Relaxed structures from a DFT study of an O vacancy near the interface of amorphous Al2O3 on amorphous InGaZnO4

They can include metastable forms and reference structures, such as a clean host or a free molecule. Learned potentials proposed many of the starting structures, and made any amorphous part.

A periodic cell (Al52Ga20In20O157Zn20, charge +1, net moment 1 μB), relaxed in r2SCAN:
269
Lattice="11 0 0 0 11 0 0 0 25.6374" pbc="T T T"
Ga 8.299 3.768 0.317
O 7.604 9.491 0.263
O 0.29 9.926 0.264
Zn 6.953 0.287 0.507
In 2.593 3.957 0.525
Zn 3.592 0.578 0.601
O 5.7 7.251 0.751
Ga 5.711 5.334 1.1
O 8.957 5.345 1.101
In 10.943 6.136 1.138
In 3.55 7.512 1.125
In 9.436 9.079 1.119
O 5.907 3.274 1.191
O 1.384 7.722 1.163
O 3.854 5.407 1.366
O 3.411 9.796 1.466
O 3.115 2.189 1.636
O 9.086 2.66 1.598
Zn 10.994 2.879 1.657
O 0.471 0.964 1.764
Zn 1.541 9.666 1.818
O 5.822 0.366 2.109
O 0.921 4.479 2.209
Ga 5.917 2.123 2.566
O 9.75 7.492 2.583
O 8.95 10.483 2.647
O 6.399 5.606 2.908
Zn 8.482 5.793 2.971
Ga 10.512 0.281 3.161
In 4.607 9.992 3.173
O 4.241 7.848 3.26
Ga 2.943 1.929 3.43
Zn 8.907 2.824 3.515
O 0.577 9.694 3.544
O 1.259 6.729 3.832
O 7.22 1.989 3.86
O 4.676 2.607 3.888
Zn 5.057 4.649 4.015
Ga 1.416 4.826 3.968
Ga 10.879 7.939 3.986
O 3.115 0.193 4.096
O 9.309 4.528 4.256
In 6.121 7.377 4.288
O 6.264 9.442 4.271
O 1.727 2.895 4.357
In 7.7 10.942 4.386
O 10.109 1.455 4.492
Zn 3.029 7.076 4.519
O 3.261 5.102 4.577
Zn 1.815 10.12 5.003
O 7.959 6.901 5.091
Ga 5.742 2.325 5.527
Zn 0.106 2.783 5.626
O 6.189 4.145 5.569
O 0.826 4.757 5.83
O 10.752 8.042 5.789
O 8.956 10.115 5.829
In 8.28 4.958 5.98
O 5.036 6.765 6.039
O 6.662 0.85 6.053
In 2.777 3.885 6.317
O 4.134 2.195 6.557
Zn 0.315 6.386 6.687
In 8.772 8.186 6.702
O 1.046 10.6 6.704
In 3.914 8.176 7.006
In 9.973 0.411 7.073
Zn 2.753 0.809 7.111
O 9.717 2.532 7.113
O 1.469 2.41 7.163
O 4.165 10.259 7.303
Zn 5.63 5.292 7.362
O 9.466 6.193 7.393
O 1.836 7.488 7.58
O 7.435 4.41 7.82
O 7.006 8.717 7.783
Ga 0.886 9.088 7.797
In 6.407 10.757 7.773
O 3.959 4.418 7.959
O 8.384 0.341 8.488
Ga 4.361 2.649 8.524
O 10.171 8.877 8.45
O 6.025 1.847 8.641
In 8.035 2.531 8.554
In 0.233 3.03 8.769
Zn 8.565 5.492 9.034
O 3.312 1.071 9.084
O 4.209 8.235 9.1
O 10.898 0.947 9.23
O 5.878 6.046 9.238
O 1.942 9.639 9.306
Ga 3.864 10.121 9.256
Zn 2.224 7.523 9.609
O 9.459 3.803 9.661
In 6.322 8.079 9.66
O 5.661 10.356 9.863
Zn 1.591 0.44 9.976
O 1.644 3.881 10
Ga 9.977 7.926 10.068
O 8.305 7.062 10.201
Ga 4.674 5.235 10.343
O 4.482 3.368 10.359
O 0.449 6.9 10.372
In 9.341 0.2 10.459
Zn 5.988 1.319 10.557
O 7.903 1.739 10.679
O 3.166 6.334 10.787
Ga 2.827 2.978 11.174
O 9.74 9.342 11.271
O 2.073 1.363 11.563
In 1.179 5.31 11.612
In 9.136 3.037 11.724
O 3.401 9.335 11.763
O 5.409 5.885 12.005
Zn 7.493 6.366 11.985
Ga 4.219 7.471 11.96
O 5.91 8.427 11.982
O 5.163 1.2 12.262
O 10.971 3.631 12.301
Zn 5.03 10.291 12.339
O 10.076 0.99 12.393
O 8.12 4.66 12.463
O 2.792 4.157 12.564
Ga 0.859 1.24 12.915
Ga 9.801 8.937 13.085
O 8.303 7.783 13.24
Ga 2.289 9.119 13.263
Zn 4.332 4.838 13.427
O 0.542 8.283 13.387
O 3.238 7.367 13.483
O 0.527 5.62 13.621
Ga 5.957 2.003 13.673
O 7.827 2.193 13.734
Ga 6.687 8.455 13.803
O 1.508 10.758 13.814
O 5.877 3.808 13.994
Al 0.034 3.995 14.101
Al 7.718 4.098 14.084
O 6.262 10.214 14.06
O 0.715 2.337 14.352
Al 0.627 6.997 14.625
O 9.514 10.011 14.55
In 9.324 1.123 14.805
O 9.39 3.822 14.871
O 7.429 5.619 15.047
O 3.091 9.261 15.061
O 5.708 7.636 15.23
O 4.111 5.709 15.309
Al 3.621 7.534 15.303
O 5.335 1.469 15.372
O 10.19 7.286 15.591
Al 1.913 10.471 15.565
O 1.959 6.787 15.713
Al 6.189 10.948 15.674
O 3.045 3.395 15.755
Al 5.797 5.746 15.842
O 0.67 4.261 15.967
Al 2.443 5.056 16.043
Al 8.63 6.531 16.034
Al 9.815 9.03 16.043
Al 1.368 2.515 16.062
O 7.835 0.338 16.223
O 2.222 1.005 16.277
O 8.162 8.294 16.318
O 0.459 9.712 16.337
Al 4.583 2.787 16.379
O 10.487 1.898 16.537
Al 9.757 3.595 16.69
O 5.715 4.144 16.767
O 5.517 9.776 16.792
Al 6.504 8.255 16.941
O 8.91 5.189 17.19
O 8.037 2.852 17.252
O 3.935 7.689 17.27
O 6.632 6.43 17.377
Al 7.245 4.376 17.63
O 2.727 10.202 17.708
Al 7.881 1.187 17.78
O 2.496 5.225 17.817
Al 4.173 9.333 17.843
O 4.276 1.973 17.901
O 1.525 2.615 18.026
Al 2.622 1.081 18.122
Al 0.982 9.626 18.05
Al 2.708 6.894 18.31
O 10.31 3.561 18.493
O 1.359 7.986 18.528
O 10.173 9.138 18.525
O 6.461 0.569 18.632
Al 10.863 1.821 18.623
Al 1.151 4.33 18.653
O 6.741 8.543 18.714
O 0.851 0.241 18.814
O 9.296 0.856 18.774
O 0.121 5.786 18.885
Al 9.453 5.096 19.21
Al 7.199 6.831 19.159
O 7.459 4.796 19.337
O 8.941 6.882 19.322
Al 10.694 7.484 19.258
Al 5.102 1.567 19.452
O 4.542 9.38 19.631
Al 9.467 10.331 19.646
Al 6.367 10.015 19.787
O 3.32 0.944 19.871
O 3.437 6.774 19.925
O 1.882 4.268 20.341
O 0.442 1.957 20.428
O 5.978 2.856 20.434
O 5.937 6.439 20.356
O 7.981 10.2 20.503
Al 0.961 0.235 20.701
Al 4.823 7.806 20.741
Al 6.145 4.673 20.792
O 2.066 9.795 20.847
O 5.556 0.408 20.867
O 9.771 4.759 20.938
Al 3.745 10.531 20.917
O 0.106 7.527 20.99
Al 2.936 5.517 21.054
O 10.436 10.397 21.076
Al 1.291 3.027 21.475
O 6.175 8.827 21.473
O 4.37 4.636 21.645
Al 6.593 1.717 21.807
Al 0.042 5.836 21.808
Al 1.661 8.209 21.774
O 3.599 8.232 22.026
Al 7.585 9.648 22.131
O 8.272 2.386 22.24
O 1.804 6.306 22.155
O 7.194 4.907 22.3
Al 8.88 4.242 22.39
O 0.988 0.517 22.517
O 2.692 2.499 22.507
O 0.419 3.994 22.639
O 3.851 10.952 22.729
Al 4.135 3.43 22.923
Al 10.605 10.273 22.865
O 6.977 0.139 22.991
O 9.05 9.11 22.995
O 5.626 2.497 23.105
O 9.777 5.987 23.09
Al 2.463 0.885 23.288
O 0.763 8.893 23.283
Al 6.588 5.792 23.718
O 5.029 6.462 23.684
Al 4.134 7.922 23.659
Al 5.337 10.835 23.692
Al 9.269 7.502 23.781
Al 8.731 1.769 23.853
O 10.004 0.557 24.192
O 9.324 3.575 24.213
O 7.577 7.196 24.234
Al 0.117 3.935 24.337
O 5.355 9.15 24.273
O 4.064 3.523 24.7
O 2.814 8.037 24.786
O 2.145 0.547 24.946
Al 5.728 2.707 24.995
Al 1.044 8.415 25.019
O 5.193 0.873 25.131
O 7.511 1.99 25.149
O 6.698 4.639 25.099
O 1.016 5.146 25.228
O 10.268 7.684 25.247
Al 6.55 8.25 25.239
O 0.586 2.583 25.368
Al 0.453 0.751 25.511

A periodic cell (Al52Ga20In20O157Zn20, charge +2), relaxed in r2SCAN:
269
Lattice="11 0 0 0 11 0 0 0 25.6374" pbc="T T T"
O 7.597 9.465 0.248
Ga 8.283 3.737 0.289
O 0.268 9.916 0.259
Zn 6.939 0.261 0.457
In 2.587 3.94 0.494
Zn 3.602 0.553 0.551
O 5.689 7.24 0.769
Ga 5.691 5.321 1.077
O 8.939 5.33 1.05
In 10.927 6.115 1.11
In 9.417 9.027 1.122
O 5.913 3.263 1.194
In 3.514 7.485 1.157
O 1.349 7.709 1.186
O 3.84 5.378 1.37
O 3.389 9.787 1.427
O 3.108 2.174 1.588
O 9.059 2.66 1.614
Zn 10.97 2.88 1.635
O 0.46 0.965 1.732
Zn 1.53 9.665 1.803
O 5.757 0.346 2.022
O 0.875 4.48 2.233
Ga 5.905 2.071 2.535
O 9.763 7.43 2.618
O 8.901 10.428 2.639
O 6.372 5.589 2.922
Zn 8.453 5.73 2.895
Ga 10.443 0.282 3.066
In 4.604 9.956 3.12
O 4.15 7.848 3.262
Ga 2.922 1.883 3.363
Zn 8.836 2.806 3.523
O 0.531 9.69 3.52
O 7.164 1.911 3.882
O 4.653 2.526 3.87
O 3.095 0.146 4.044
Zn 5.042 4.562 3.969
Ga 1.393 4.777 3.979
O 1.36 6.71 3.967
Ga 10.943 7.894 3.988
In 6.059 7.385 4.227
O 6.29 9.439 4.199
O 1.663 2.751 4.33
O 9.182 4.53 4.253
O 10.018 1.402 4.437
In 7.761 10.894 4.46
O 3.242 4.903 4.564
Zn 3.134 6.913 4.697
Zn 1.61 10.422 4.931
O 7.759 6.903 5.292
Ga 5.713 2.179 5.489
O 6.132 4.032 5.587
Zn 0.034 2.62 5.65
O 0.749 4.601 5.797
O 4.712 6.936 5.847
O 10.738 7.971 5.789
O 8.966 10.066 5.947
In 8.242 4.965 6.008
O 6.682 0.768 6.104
In 2.71 3.603 6.216
O 4.118 1.925 6.546
Zn 0.341 6.279 6.642
In 8.771 8.132 6.741
O 1.129 10.479 6.74
Zn 2.832 0.533 7.233
O 1.439 2.203 7.17
O 9.721 2.341 7.184
In 9.992 0.215 7.323
Zn 5.577 4.852 7.286
O 9.484 6.158 7.398
O 1.835 7.303 7.557
In 4.831 7.836 7.66
Ga 0.981 8.919 7.745
O 4.28 9.926 7.659
O 3.822 4.185 7.87
O 7.473 4.361 7.869
O 6.906 8.654 7.923
In 6.324 10.789 7.873
O 10.213 8.873 8.429
Ga 4.284 2.502 8.536
O 8.325 0.236 8.637
In 8.057 2.479 8.576
O 6.015 1.859 8.653
In 0.28 2.918 8.786
O 5.499 6.096 8.752
Zn 8.682 5.453 9.043
O 3.321 0.93 9.16
O 10.898 0.836 9.316
O 1.962 9.444 9.342
Zn 2.015 7.272 9.498
Ga 3.888 10.013 9.646
O 9.524 3.77 9.664
O 4.529 8.215 9.793
Zn 1.587 0.259 10.044
O 1.639 3.852 10
O 5.795 10.493 10.045
Ga 4.564 5.268 10.12
Ga 9.966 7.958 10.072
In 6.659 8.49 10.069
O 8.275 7.067 10.191
O 4.468 3.381 10.308
O 0.298 6.786 10.364
In 9.292 0.246 10.586
Zn 5.975 1.461 10.634
O 7.893 1.83 10.713
O 3.043 6.266 10.713
Ga 2.842 2.978 11.183
O 9.622 9.332 11.291
O 2.017 1.386 11.525
In 1.164 5.271 11.622
In 9.156 3.093 11.745
O 5.435 5.971 11.699
Ga 4.256 7.577 11.685
O 3.433 9.65 11.694
Zn 7.474 6.387 12.029
O 5.956 8.523 12.129
O 5.126 1.336 12.328
O 0.013 3.584 12.343
O 10.046 1.002 12.457
O 8.197 4.735 12.482
Zn 5.048 10.423 12.533
O 2.819 4.168 12.566
Ga 0.848 1.319 12.914
Ga 9.812 8.966 13.136
Ga 2.322 9.206 13.188
Zn 4.387 4.951 13.285
O 3.35 7.522 13.289
O 8.321 7.804 13.267
O 0.571 8.334 13.326
O 0.46 5.666 13.584
Ga 5.969 2.127 13.712
O 7.842 2.27 13.764
O 1.512 10.814 13.777
O 5.915 3.945 13.925
Ga 6.747 8.53 13.888
Al 0.045 4.036 14.142
Al 7.759 4.169 14.096
O 6.314 10.303 14.113
O 0.693 2.355 14.388
Al 0.621 7.054 14.577
O 9.523 10.031 14.605
In 9.342 1.15 14.823
O 9.402 3.888 14.9
O 7.449 5.69 15.042
O 3.138 9.33 14.982
O 4.139 5.774 15.193
Al 3.668 7.601 15.192
O 5.716 7.695 15.238
O 5.367 1.557 15.395
Al 1.947 10.528 15.517
O 2.012 6.846 15.575
O 10.226 7.345 15.605
Al 6.213 0.033 15.725
O 3.065 3.451 15.743
Al 5.802 5.798 15.81
O 0.714 4.325 15.932
Al 2.473 5.122 15.981
Al 8.665 6.58 16.024
Al 1.393 2.57 16.067
Al 9.844 9.078 16.146
O 7.862 0.403 16.252
O 2.248 1.054 16.258
O 8.163 8.324 16.311
O 0.521 9.752 16.296
Al 4.581 2.849 16.394
O 10.483 1.95 16.557
Al 9.722 3.626 16.713
O 5.711 4.207 16.735
O 5.539 9.823 16.796
Al 6.509 8.287 16.949
O 8.912 5.243 17.194
O 3.937 7.737 17.235
O 8.018 2.92 17.273
O 6.619 6.459 17.381
Al 7.228 4.461 17.626
O 2.763 10.255 17.692
Al 7.887 1.255 17.804
O 2.498 5.296 17.762
Al 4.193 9.367 17.835
O 4.28 2.033 17.907
O 1.538 2.662 18.009
Al 1.03 9.677 18.003
Al 2.638 1.124 18.109
Al 2.726 6.948 18.293
O 10.15 9.18 18.392
O 10.321 3.608 18.486
O 1.365 8.037 18.502
O 6.46 0.614 18.625
Al 10.872 1.863 18.608
Al 1.164 4.385 18.616
O 6.741 8.576 18.715
O 0.858 0.271 18.786
O 9.303 0.904 18.781
O 0.127 5.833 18.849
Al 9.46 5.146 19.193
Al 7.202 6.868 19.168
Al 10.705 7.524 19.221
O 7.458 4.855 19.336
O 8.949 6.937 19.312
Al 5.104 1.611 19.45
O 4.547 9.413 19.627
Al 9.471 10.351 19.596
Al 6.369 10.052 19.781
O 3.325 0.981 19.859
O 3.439 6.811 19.911
O 1.886 4.303 20.309
O 0.45 1.975 20.408
O 5.984 2.897 20.421
O 5.941 6.481 20.37
O 7.994 10.216 20.477
Al 0.965 0.25 20.674
Al 4.822 7.842 20.746
Al 6.147 4.71 20.788
O 2.08 9.815 20.828
O 5.564 0.448 20.86
O 9.774 4.796 20.916
Al 3.747 10.569 20.896
Al 2.937 5.548 21.036
O 0.117 7.56 20.954
O 10.451 10.377 21.023
Al 1.295 3.058 21.444
O 6.168 8.875 21.474
O 4.367 4.666 21.636
Al 6.598 1.753 21.787
Al 0.037 5.87 21.783
Al 1.668 8.228 21.757
O 3.594 8.229 22.036
O 1.795 6.322 22.138
Al 7.6 9.671 22.109
O 8.279 2.402 22.212
O 7.201 4.922 22.291
Al 8.892 4.258 22.369
O 0.98 0.518 22.489
O 2.687 2.514 22.485
O 0.407 4.001 22.615
O 3.849 10.966 22.704
Al 10.608 10.268 22.827
Al 4.131 3.446 22.902
O 6.995 0.157 22.982
O 9.055 9.111 22.971
O 5.632 2.528 23.083
O 9.78 6.001 23.074
Al 2.455 0.894 23.26
O 0.764 8.897 23.273
Al 6.583 5.788 23.711
O 5.027 6.467 23.712
Al 4.112 7.915 23.673
Al 5.34 10.825 23.653
Al 8.72 1.759 23.819
Al 9.255 7.507 23.767
O 10 0.553 24.16
O 9.317 3.575 24.196
O 7.57 7.19 24.231
Al 0.109 3.927 24.313
O 5.335 9.151 24.273
O 4.06 3.523 24.682
O 2.791 8.007 24.805
O 2.132 0.542 24.916
Al 5.724 2.708 24.97
Al 1.029 8.412 25.013
O 5.193 0.878 25.081
O 7.513 1.987 25.132
O 6.678 4.624 25.088
O 1.012 5.127 25.221
O 10.256 7.672 25.239
Al 6.525 8.232 25.232
O 0.569 2.578 25.354
Al 0.44 0.741 25.475

A periodic cell (Al52Ga20In20O157Zn20, charge +1, net moment 1 μB), relaxed in r2SCAN:
269
Lattice="11 0 0 0 11 0 0 0 25.6374" pbc="T T T"
O 7.587 9.463 0.223
O 0.267 9.902 0.239
Ga 8.262 3.715 0.275
Zn 6.925 0.256 0.46
In 2.566 3.912 0.503
Zn 3.611 0.522 0.557
O 5.664 7.222 0.736
O 8.922 5.307 1.013
Ga 5.671 5.305 1.067
In 10.909 6.092 1.083
In 9.407 9.022 1.103
O 5.893 3.239 1.175
In 3.495 7.471 1.168
O 1.331 7.693 1.171
O 3.822 5.361 1.355
O 3.379 9.756 1.428
O 3.093 2.141 1.586
O 9.033 2.635 1.591
Zn 10.942 2.853 1.637
O 0.443 0.942 1.722
Zn 1.521 9.653 1.804
O 5.693 0.33 1.983
O 0.867 4.452 2.201
Ga 5.855 2.048 2.522
O 9.738 7.399 2.551
O 8.891 10.4 2.633
O 6.348 5.576 2.893
Zn 8.416 5.72 2.858
Ga 10.44 0.248 3.068
In 4.58 9.945 3.145
O 4.134 7.829 3.271
Ga 2.885 1.821 3.361
Zn 8.793 2.794 3.503
O 0.523 9.662 3.513
O 7.124 1.884 3.86
O 4.614 2.496 3.862
Zn 5.016 4.548 3.943
O 1.352 6.681 3.929
Ga 10.918 7.852 3.917
Ga 1.372 4.75 3.959
O 3.037 0.092 4.059
O 9.152 4.524 4.213
In 6.03 7.384 4.244
O 6.285 9.45 4.208
O 1.629 2.723 4.301
O 9.965 1.391 4.397
O 3.219 4.884 4.547
In 7.787 10.89 4.498
Zn 3.111 6.892 4.722
Zn 1.601 10.263 5.005
O 7.722 6.897 5.292
Ga 5.715 2.17 5.471
Zn 0.003 2.557 5.631
O 6.108 4.029 5.553
O 10.641 7.895 5.684
O 0.718 4.559 5.775
O 4.685 6.936 5.879
In 8.222 4.963 5.98
O 8.988 10.073 5.992
O 6.714 0.797 6.131
In 2.692 3.544 6.169
O 4.13 1.917 6.54
Zn 0.271 6.271 6.543
In 8.771 8.126 6.728
O 1.209 10.315 6.838
Zn 2.862 0.482 7.245
O 1.433 2.147 7.151
O 9.734 2.261 7.182
Zn 5.548 4.854 7.245
In 10.072 0.11 7.424
O 9.453 6.158 7.389
O 1.774 7.145 7.592
In 4.902 7.838 7.698
O 4.318 9.93 7.692
O 3.768 4.206 7.826
O 7.464 4.334 7.833
O 6.943 8.677 7.942
In 6.342 10.81 7.895
Ga 1.161 8.825 8.044
Ga 4.292 2.533 8.511
In 8.074 2.458 8.548
O 10.312 8.857 8.485
O 8.344 0.206 8.694
O 6.024 1.891 8.668
In 0.255 2.939 8.72
O 5.559 6.068 8.736
Zn 8.625 5.476 9.019
O 3.353 1 9.148
Zn 1.858 6.033 9.144
O 10.888 0.903 9.387
O 2.049 9.591 9.467
O 9.521 3.797 9.616
Ga 3.917 10.01 9.674
O 4.651 8.238 9.817
O 1.605 4.095 9.858
Zn 1.63 0.389 10.022
Ga 10.021 7.941 10.108
In 6.749 8.591 10.113
O 5.793 10.557 10.102
Ga 4.673 5.321 10.158
O 8.303 7.083 10.219
O 4.454 3.443 10.296
O 0.287 6.679 10.349
Zn 5.979 1.533 10.648
O 3.092 6.27 10.639
In 9.291 0.266 10.652
O 7.915 1.877 10.736
Ga 2.787 3.169 11.113
O 9.693 9.338 11.337
O 1.975 1.582 11.476
Ga 4.237 7.631 11.635
In 9.217 3.181 11.678
O 5.466 6.012 11.742
O 3.49 9.641 11.742
In 1.194 5.48 11.81
Zn 7.506 6.418 12.033
O 5.986 8.542 12.162
O 5.13 1.365 12.343
O 0.039 3.719 12.345
O 10.059 1.089 12.52
O 8.183 4.738 12.488
Zn 5.125 10.446 12.508
O 2.802 4.27 12.57
Ga 0.886 1.37 12.913
Ga 9.827 8.971 13.176
Ga 2.34 9.2 13.177
Zn 4.407 5.027 13.263
O 3.333 7.477 13.267
O 8.35 7.801 13.313
O 0.589 8.341 13.394
Ga 5.938 2.16 13.733
O 0.435 5.724 13.731
O 1.545 10.844 13.736
O 7.798 2.284 13.814
Ga 6.765 8.538 13.904
O 5.895 3.984 13.959
Al 7.762 4.162 14.097
O 6.349 10.315 14.13
Al 0.047 4.059 14.166
O 0.778 2.424 14.372
O 9.532 10.044 14.637
Al 0.616 7.12 14.704
In 9.315 1.161 14.8
O 9.411 3.87 14.901
O 3.13 9.321 14.972
O 7.468 5.683 15.056
O 4.13 5.775 15.21
Al 3.68 7.598 15.183
O 5.704 7.686 15.232
O 5.357 1.56 15.415
Al 1.944 10.54 15.479
O 2.033 6.867 15.646
Al 6.222 0.042 15.731
O 10.219 7.377 15.719
O 3.065 3.456 15.766
Al 5.807 5.772 15.79
O 0.705 4.325 15.995
Al 2.481 5.125 16.005
Al 1.401 2.571 16.073
Al 8.642 6.601 16.064
Al 9.819 9.116 16.212
O 7.869 0.4 16.267
O 2.253 1.047 16.256
O 8.126 8.349 16.305
O 0.539 9.756 16.281
Al 4.579 2.85 16.408
O 10.497 1.943 16.534
Al 9.742 3.624 16.708
O 5.71 4.203 16.75
O 5.53 9.832 16.792
Al 6.474 8.28 16.941
O 8.918 5.235 17.201
O 8.027 2.918 17.275
O 3.966 7.743 17.257
O 6.636 6.454 17.368
Al 7.234 4.456 17.623
O 2.774 10.261 17.711
Al 7.885 1.258 17.809
O 2.516 5.292 17.784
Al 4.203 9.375 17.846
O 4.277 2.032 17.918
O 1.542 2.648 18.015
Al 1.05 9.681 17.983
Al 2.642 1.12 18.11
Al 2.731 6.955 18.287
O 10.13 9.188 18.342
O 10.325 3.597 18.486
O 1.359 8.039 18.488
O 6.458 0.611 18.627
Al 10.876 1.856 18.607
Al 1.16 4.38 18.601
O 6.72 8.569 18.709
O 0.85 0.26 18.782
O 9.303 0.906 18.78
O 0.123 5.83 18.828
Al 9.457 5.143 19.178
Al 7.196 6.865 19.16
Al 10.704 7.519 19.198
O 7.456 4.856 19.333
O 8.946 6.942 19.292
Al 5.102 1.606 19.454
O 4.545 9.415 19.636
Al 9.471 10.349 19.583
Al 6.365 10.046 19.781
O 3.319 0.978 19.865
O 3.427 6.817 19.913
O 1.869 4.301 20.302
O 0.446 1.962 20.405
O 5.984 2.893 20.412
O 5.932 6.475 20.36
O 7.995 10.204 20.464
Al 0.963 0.24 20.669
Al 4.818 7.837 20.748
Al 6.141 4.704 20.782
O 2.076 9.804 20.815
O 5.564 0.444 20.858
O 9.768 4.793 20.899
O 0.116 7.552 20.932
Al 3.738 10.562 20.896
Al 2.927 5.542 21.025
O 10.451 10.361 21.01
Al 1.286 3.052 21.436
O 6.17 8.868 21.467
O 4.354 4.652 21.616
Al 1.665 8.221 21.748
Al 6.592 1.75 21.784
Al 0.03 5.864 21.77
O 3.588 8.23 22.033
O 1.786 6.315 22.129
Al 7.6 9.665 22.101
O 8.274 2.391 22.195
O 7.197 4.914 22.279
Al 8.89 4.252 22.358
O 0.98 0.504 22.481
O 2.676 2.509 22.476
O 0.39 3.991 22.603
O 3.843 10.961 22.695
Al 10.606 10.256 22.821
Al 4.118 3.444 22.897
O 6.991 0.148 22.971
O 9.052 9.099 22.956
O 5.621 2.529 23.07
O 9.765 5.995 23.052
Al 2.451 0.889 23.26
O 0.762 8.886 23.258
Al 5.335 10.812 23.642
Al 6.573 5.776 23.701
O 5.015 6.448 23.664
Al 4.102 7.898 23.67
Al 8.715 1.747 23.806
Al 9.242 7.496 23.756
O 9.993 0.539 24.142
O 9.308 3.562 24.176
O 7.556 7.181 24.218
Al 0.1 3.905 24.304
O 5.326 9.137 24.256
O 4.039 3.51 24.673
O 2.781 7.987 24.796
O 2.134 0.532 24.913
Al 5.706 2.697 24.96
Al 1.022 8.396 25.005
O 5.181 0.869 25.057
O 7.5 1.974 25.11
O 6.655 4.606 25.069
O 1.004 5.111 25.198
O 10.249 7.662 25.215
Al 6.515 8.226 25.224
O 0.554 2.558 25.344
Al 0.439 0.724 25.473
